Relaxed surfaces of CoVO3 (P-1)

Miller indices refer to the conventional cell with roughly a = 5.4 Å, b = 5.4 Å, c = 5.4 Å, alpha = 55.5°, beta = 55.5°, gamma = 55.5°. A slab's termination, or an adsorbate's site, needn't be the most stable one. Unless it was free, the lattice is the bulk crystal's, which may come from another functional.

A (111) slab (12 Co, 36 O and 12 V atoms), relaxed in r2SCAN+U:
60
Lattice="5.099 0 0 0.233 8.554 0 0 0 27.7479" pbc="T T F"
Co 4.813 0.069 7.805
Co 2.38 4.345 7.805
O 2.963 0.098 8.164
O 0.772 1.603 8.165
O 3.307 2.756 8.186
O 0.53 4.376 8.164
O 3.438 5.88 8.165
O 0.874 7.034 8.186
V 4.936 2.828 9.07
V 2.502 7.104 9.07
V 2.439 1.468 9.399
V 5.105 5.746 9.399
O 4.107 1.525 10.323
O 1.522 2.723 10.332
O 1.673 5.802 10.323
O 4.187 7 10.332
O 4.358 4.168 10.36
O 1.925 8.445 10.361
Co 2.53 4.252 11.262
Co 5.196 8.529 11.262
Co 5.028 2.877 11.897
Co 2.595 7.155 11.898
O 3.396 0.126 12.8
O 0.786 1.315 12.799
O 3.192 2.979 12.78
O 0.963 4.402 12.8
O 3.452 5.592 12.799
O 0.758 7.256 12.78
V 2.459 1.385 13.632
V 5.125 5.661 13.632
V 5.084 0.042 14.128
V 2.651 4.319 14.128
O 1.658 0.112 14.961
O 4.147 1.302 14.96
O 1.919 2.724 14.979
O 4.324 4.389 14.961
O 1.714 5.578 14.959
O 4.585 7.002 14.979
Co 0.082 2.826 15.862
Co 2.748 7.103 15.861
Co 2.58 1.452 16.498
Co 5.246 5.729 16.497
O 0.752 1.536 17.398
O 3.589 2.981 17.427
O 1.004 4.179 17.435
O 3.418 5.813 17.398
O 1.156 7.258 17.427
O 3.67 8.457 17.437
V 2.671 4.236 18.36
V 0.239 8.513 18.36
V 0.174 2.877 18.689
V 2.841 7.154 18.689
O 4.581 1.329 19.595
O 1.804 2.948 19.572
O 4.339 4.102 19.594
O 2.147 5.606 19.594
O 4.47 7.225 19.573
O 1.906 8.378 19.594
Co 2.731 1.359 19.953
Co 0.297 5.636 19.955
